Relaxed point defects in BaIrGe3 (Cmcm)

Each is one defect in a periodic cell, named by the atoms that it adds and removes. Nearby atoms may have rearranged, and its site needn't be the most stable one. Unless it was free, the lattice is the bulk crystal's, which may come from another functional.

One Ba vacancy (Ba11Ge36Ir12), relaxed in r2SCAN:
59
Lattice="0 -10.0662 0 9.9014 5.0331 0 0 0 13.1362" pbc="T T T"
Ge 5.17 -5.031 0.002
Ge 8.085 -4.986 0.03
Ge 1.816 0.047 0.03
Ge 4.731 0.002 0.002
Ge 1.412 -5.132 0.061
Ge 8.49 -0.099 0.061
Ge 3.222 -6.466 1.642
Ir 0 -3.871 1.642
Ir 6.6 -3.859 1.642
Ba 3.288 -2.682 1.642
Ge 0 -1.405 1.642
Ge 6.68 -1.433 1.642
Ir 3.302 1.174 1.642
Ba 6.613 2.351 1.642
Ge 1.412 -5.132 3.223
Ge 8.49 -0.099 3.223
Ge 5.17 -5.031 3.282
Ge 8.085 -4.986 3.254
Ge 1.816 0.047 3.254
Ge 4.731 0.002 3.282
Ge 0 -8.617 4.721
Ba 3.29 -7.371 4.918
Ir 0 -6.201 4.934
Ir 6.613 -6.201 4.911
Ge 3.304 -3.622 4.927
Ba 0 -2.364 4.903
Ba 6.611 -2.338 4.918
Ir 3.288 -1.168 4.911
Ge 6.598 1.411 4.927
Ge 1.442 -5.025 6.567
Ge 5.172 -5.019 6.553
Ge 8.039 -5.034 6.561
Ge 1.862 -0.001 6.561
Ge 4.73 0.014 6.553
Ge 8.459 0.009 6.567
Ba 0 -7.729 8.21
Ge 3.295 -6.433 8.21
Ir 6.61 -3.858 8.21
Ir 0 -3.85 8.21
Ba 3.317 -2.68 8.21
Ge 0 -1.401 8.21
Ge 6.606 -1.4 8.21
Ir 3.291 1.175 8.21
Ba 6.585 2.353 8.21
Ge 1.442 -5.025 9.853
Ge 5.172 -5.019 9.867
Ge 8.039 -5.034 9.859
Ge 1.862 -0.001 9.859
Ge 4.73 0.014 9.867
Ge 8.459 0.009 9.853
Ba 3.29 -7.371 11.503
Ir 0 -6.201 11.487
Ir 6.613 -6.201 11.509
Ge 3.304 -3.622 11.493
Ba 0 -2.364 11.518
Ba 6.611 -2.338 11.503
Ir 3.288 -1.168 11.509
Ge 6.598 1.411 11.493
Ge 0 -8.617 11.699
